Relaxed structures: Ca5Bi3

In Ca5Bi3, one Bi atom in 12 was replaced by Ge, As or Cd. All runs used one cell of 32 atoms, in which the atoms and the lattice relaxed.

Ca5Bi3 (P63/mcm), relaxed in r2SCAN:
{"group": "P6_3/mcm", "cell": {"a": 9.21, "c": 7.107}, "sites": [["Bi", "6g", 0, 0.389, 0.75], ["Ca", "4d", "1/3", "2/3", 0], ["Ca", "6g", 0, 0.2518, 0.25]]}

Ca5Bi3 (P63/mcm), relaxed in HSE06:
{"group": "P6_3/mcm", "cell": {"a": 9.226, "c": 7.113}, "sites": [["Bi", "6g", 0, 0.3896, 0.75], ["Ca", "4d", "1/3", "2/3", 0], ["Ca", "6g", 0, 0.2514, 0.25]]}

Ca5Bi3 (P63/mcm), relaxed in HSEsol:
{"group": "P6_3/mcm", "cell": {"a": 9.143, "c": 7.015}, "sites": [["Bi", "6g", 0, 0.3896, 0.75], ["Ca", "4d", "1/3", "2/3", 0], ["Ca", "6g", 0, 0.2516, 0.25]]}

Ge substituting for Bi in Ca5Bi3 (P63/mcm), 1 in 12, relaxed in r2SCAN:
{"group": "Amm2", "cell": {"a": 14.126, "b": 15.885, "c": 9.208}, "sites": [["Bi", "2b", 0.5, 0, 0.6098], ["Bi", "4c", 0.2493, 0, 0.3864], ["Bi", "4d", 0, 0.188, 0.1858], ["Bi", "4e", 0.5, 0.1948, 0.1944], ["Bi", "8f", 0.2482, 0.194, 0.807], ["Ca", "2a", 0, 0, 0.2837], ["Ca", "2b", 0.5, 0, 0.2513], ["Ca", "4c", 0.2431, 0, 0.7431], ["Ca", "4d", 0, 0.1271, 0.8574], ["Ca", "4e", 0.5, 0.1251, 0.874], ["Ca", "8f", 0.1224, 0.1622, 0.5033], ["Ca", "8f", 0.2507, 0.1281, 0.1274], ["Ca", "8f", 0.3745, 0.1665, 0.5004], ["Ge", "2a", 0, 0, 0.6207]]}

Ge substituting for Bi in Ca5Bi3 (P63/mcm), 1 in 12, relaxed in PBEsol:
{"group": "Amm2", "cell": {"a": 13.842, "b": 15.772, "c": 9.136}, "sites": [["Bi", "2b", 0.5, 0, 0.6102], ["Bi", "4c", 0.2504, 0, 0.3874], ["Bi", "4d", 0, 0.1901, 0.1878], ["Bi", "4e", 0.5, 0.1948, 0.1946], ["Bi", "8f", 0.2486, 0.1946, 0.8065], ["Ca", "2a", 0, 0, 0.2777], ["Ca", "2b", 0.5, 0, 0.2524], ["Ca", "4c", 0.2425, 0, 0.7441], ["Ca", "4d", 0, 0.125, 0.8599], ["Ca", "4e", 0.5, 0.1256, 0.8738], ["Ca", "8f", 0.1221, 0.1618, 0.5033], ["Ca", "8f", 0.2489, 0.1276, 0.1268], ["Ca", "8f", 0.3743, 0.1668, 0.5004], ["Ge", "2a", 0, 0, 0.6166]]}

Ge substituting for Bi in Ca5Bi3 (P63/mcm), 1 in 12, relaxed in HSE06:
{"group": "Amm2", "cell": {"a": 14.142, "b": 15.917, "c": 9.227}, "sites": [["Bi", "2b", 0.5, 0, 0.6087], ["Bi", "4c", 0.2493, 0, 0.387], ["Bi", "4d", 0, 0.1878, 0.1855], ["Bi", "4e", 0.5, 0.1955, 0.1952], ["Bi", "8f", 0.248, 0.1945, 0.8067], ["Ca", "2a", 0, 0, 0.2838], ["Ca", "2b", 0.5, 0, 0.25], ["Ca", "4c", 0.2437, 0, 0.7439], ["Ca", "4d", 0, 0.1275, 0.8571], ["Ca", "4e", 0.5, 0.1244, 0.8749], ["Ca", "8f", 0.1226, 0.1624, 0.503], ["Ca", "8f", 0.2517, 0.1278, 0.127], ["Ca", "8f", 0.3746, 0.1665, 0.5006], ["Ge", "2a", 0, 0, 0.6209]]}

Ge substituting for Bi in Ca5Bi3 (P63/mcm), 1 in 12, relaxed in HSEsol:
{"group": "Amm2", "cell": {"a": 13.953, "b": 15.773, "c": 9.142}, "sites": [["Bi", "2b", 0.5, 0, 0.609], ["Bi", "4c", 0.2496, 0, 0.3869], ["Bi", "4d", 0, 0.1882, 0.1859], ["Bi", "4e", 0.5, 0.1954, 0.1951], ["Bi", "8f", 0.2481, 0.1944, 0.8068], ["Ca", "2a", 0, 0, 0.2827], ["Ca", "2b", 0.5, 0, 0.2506], ["Ca", "4c", 0.2437, 0, 0.7435], ["Ca", "4d", 0, 0.1273, 0.8576], ["Ca", "4e", 0.5, 0.1246, 0.8746], ["Ca", "8f", 0.1226, 0.1623, 0.5031], ["Ca", "8f", 0.2512, 0.1279, 0.1272], ["Ca", "8f", 0.3745, 0.1665, 0.5005], ["Ge", "2a", 0, 0, 0.6203]]}

As substituting for Bi in Ca5Bi3 (P63/mcm), 1 in 12, relaxed in r2SCAN:
{"group": "Amm2", "cell": {"a": 14.187, "b": 15.826, "c": 9.162}, "sites": [["As", "2b", 0.5, 0, 0.6108], ["Bi", "2a", 0, 0, 0.6098], ["Bi", "4c", 0.2503, 0, 0.3895], ["Bi", "4d", 0, 0.1949, 0.1948], ["Bi", "4e", 0.5, 0.1937, 0.192], ["Bi", "8f", 0.252, 0.1948, 0.805], ["Ca", "2a", 0, 0, 0.251], ["Ca", "2b", 0.5, 0, 0.2653], ["Ca", "4c", 0.2485, 0, 0.7488], ["Ca", "4d", 0, 0.1256, 0.8743], ["Ca", "4e", 0.5, 0.1206, 0.8657], ["Ca", "8f", 0.1258, 0.1676, 0.4994], ["Ca", "8f", 0.2549, 0.126, 0.1252], ["Ca", "8f", 0.3775, 0.1613, 0.5036]]}

As substituting for Bi in Ca5Bi3 (P63/mcm), 1 in 12, relaxed in PBEsol:
{"group": "Amm2", "cell": {"a": 13.881, "b": 15.71, "c": 9.096}, "sites": [["As", "2a", 0, 0, 0.6104], ["Bi", "2b", 0.5, 0, 0.609], ["Bi", "4c", 0.2503, 0, 0.3902], ["Bi", "4d", 0, 0.1942, 0.1922], ["Bi", "4e", 0.5, 0.1954, 0.1955], ["Bi", "8f", 0.2479, 0.1954, 0.8047], ["Ca", "2a", 0, 0, 0.2644], ["Ca", "2b", 0.5, 0, 0.2506], ["Ca", "4c", 0.2499, 0, 0.7492], ["Ca", "4d", 0, 0.1204, 0.866], ["Ca", "4e", 0.5, 0.125, 0.8749], ["Ca", "8f", 0.1225, 0.1612, 0.5033], ["Ca", "8f", 0.2462, 0.1255, 0.1246], ["Ca", "8f", 0.3742, 0.1675, 0.4998]]}

As substituting for Bi in Ca5Bi3 (P63/mcm), 1 in 12, relaxed in HSE06:
{"group": "Amm2", "cell": {"a": 14.198, "b": 15.856, "c": 9.178}, "sites": [["As", "2a", 0, 0, 0.6104], ["Bi", "2b", 0.5, 0, 0.6092], ["Bi", "4c", 0.2499, 0, 0.39], ["Bi", "4d", 0, 0.194, 0.1925], ["Bi", "4e", 0.5, 0.1952, 0.1951], ["Bi", "8f", 0.248, 0.195, 0.8047], ["Ca", "2a", 0, 0, 0.265], ["Ca", "2b", 0.5, 0, 0.2507], ["Ca", "4c", 0.2514, 0, 0.7491], ["Ca", "4d", 0, 0.1206, 0.8659], ["Ca", "4e", 0.5, 0.1254, 0.8745], ["Ca", "8f", 0.1226, 0.1614, 0.5035], ["Ca", "8f", 0.2453, 0.1259, 0.125], ["Ca", "8f", 0.3742, 0.1676, 0.4995]]}

As substituting for Bi in Ca5Bi3 (P63/mcm), 1 in 12, relaxed in HSEsol:
{"group": "Amm2", "cell": {"a": 13.999, "b": 15.713, "c": 9.095}, "sites": [["As", "2a", 0, 0, 0.6105], ["Bi", "2b", 0.5, 0, 0.6091], ["Bi", "4c", 0.2498, 0, 0.3901], ["Bi", "4d", 0, 0.194, 0.1924], ["Bi", "4e", 0.5, 0.1952, 0.1951], ["Bi", "8f", 0.2481, 0.1951, 0.8047], ["Ca", "2a", 0, 0, 0.265], ["Ca", "2b", 0.5, 0, 0.2509], ["Ca", "4c", 0.2506, 0, 0.7488], ["Ca", "4d", 0, 0.1208, 0.866], ["Ca", "4e", 0.5, 0.1254, 0.8744], ["Ca", "8f", 0.1226, 0.1616, 0.5033], ["Ca", "8f", 0.2458, 0.1259, 0.125], ["Ca", "8f", 0.3742, 0.1675, 0.4996]]}

Cd substituting for Bi in Ca5Bi3 (P63/mcm), 1 in 12, relaxed in r2SCAN:
{"group": "Amm2", "cell": {"a": 14.11, "b": 16.166, "c": 9.165}, "sites": [["Bi", "2a", 0, 0, 0.6085], ["Bi", "4c", 0.2642, 0, 0.3969], ["Bi", "4d", 0, 0.1942, 0.1974], ["Bi", "4e", 0.5, 0.1896, 0.1874], ["Bi", "8f", 0.2489, 0.1942, 0.806], ["Ca", "2a", 0, 0, 0.2448], ["Ca", "2b", 0.5, 0, 0.2609], ["Ca", "4c", 0.2429, 0, 0.7541], ["Ca", "4d", 0, 0.1259, 0.8756], ["Ca", "4e", 0.5, 0.1296, 0.861], ["Ca", "8f", 0.1258, 0.1666, 0.5007], ["Ca", "8f", 0.2508, 0.1266, 0.1285], ["Ca", "8f", 0.3774, 0.1714, 0.4996], ["Cd", "2b", 0.5, 0, 0.6024]]}

Cd substituting for Bi in Ca5Bi3 (P63/mcm), 1 in 12, relaxed in PBEsol:
{"group": "Amm2", "cell": {"a": 13.826, "b": 16.031, "c": 9.102}, "sites": [["Bi", "2a", 0, 0, 0.6088], ["Bi", "4c", 0.2622, 0, 0.3966], ["Bi", "4d", 0, 0.1946, 0.1968], ["Bi", "4e", 0.5, 0.1906, 0.189], ["Bi", "8f", 0.2483, 0.1949, 0.8058], ["Ca", "2a", 0, 0, 0.2461], ["Ca", "2b", 0.5, 0, 0.2584], ["Ca", "4c", 0.2476, 0, 0.7536], ["Ca", "4d", 0, 0.1261, 0.8749], ["Ca", "4e", 0.5, 0.1284, 0.8626], ["Ca", "8f", 0.1257, 0.166, 0.5006], ["Ca", "8f", 0.2512, 0.1265, 0.128], ["Ca", "8f", 0.3771, 0.171, 0.5001], ["Cd", "2b", 0.5, 0, 0.6016]]}

Cd substituting for Bi in Ca5Bi3 (P63/mcm), 1 in 12, relaxed in HSE06:
{"group": "Amm2", "cell": {"a": 14.132, "b": 16.216, "c": 9.181}, "sites": [["Bi", "2a", 0, 0, 0.6075], ["Bi", "4c", 0.2649, 0, 0.3985], ["Bi", "4d", 0, 0.1946, 0.198], ["Bi", "4e", 0.5, 0.1898, 0.1877], ["Bi", "8f", 0.2489, 0.1946, 0.8056], ["Ca", "2a", 0, 0, 0.2439], ["Ca", "2b", 0.5, 0, 0.2568], ["Ca", "4c", 0.2418, 0, 0.7559], ["Ca", "4d", 0, 0.1257, 0.876], ["Ca", "4e", 0.5, 0.1297, 0.8613], ["Ca", "8f", 0.1258, 0.1666, 0.5007], ["Ca", "8f", 0.2503, 0.1263, 0.1285], ["Ca", "8f", 0.3774, 0.1719, 0.4993], ["Cd", "2b", 0.5, 0, 0.6004]]}

Cd substituting for Bi in Ca5Bi3 (P63/mcm), 1 in 12, relaxed in HSEsol:
{"group": "Amm2", "cell": {"a": 13.943, "b": 16.06, "c": 9.095}, "sites": [["Bi", "2a", 0, 0, 0.6075], ["Bi", "4c", 0.2649, 0, 0.3986], ["Bi", "4d", 0, 0.1946, 0.1977], ["Bi", "4e", 0.5, 0.19, 0.1879], ["Bi", "8f", 0.2489, 0.1947, 0.8056], ["Ca", "2a", 0, 0, 0.2441], ["Ca", "2b", 0.5, 0, 0.2574], ["Ca", "4c", 0.2428, 0, 0.7557], ["Ca", "4d", 0, 0.1258, 0.8758], ["Ca", "4e", 0.5, 0.1295, 0.8613], ["Ca", "8f", 0.1258, 0.1665, 0.5007], ["Ca", "8f", 0.2505, 0.1263, 0.1284], ["Ca", "8f", 0.3773, 0.1718, 0.4994], ["Cd", "2b", 0.5, 0, 0.6003]]}
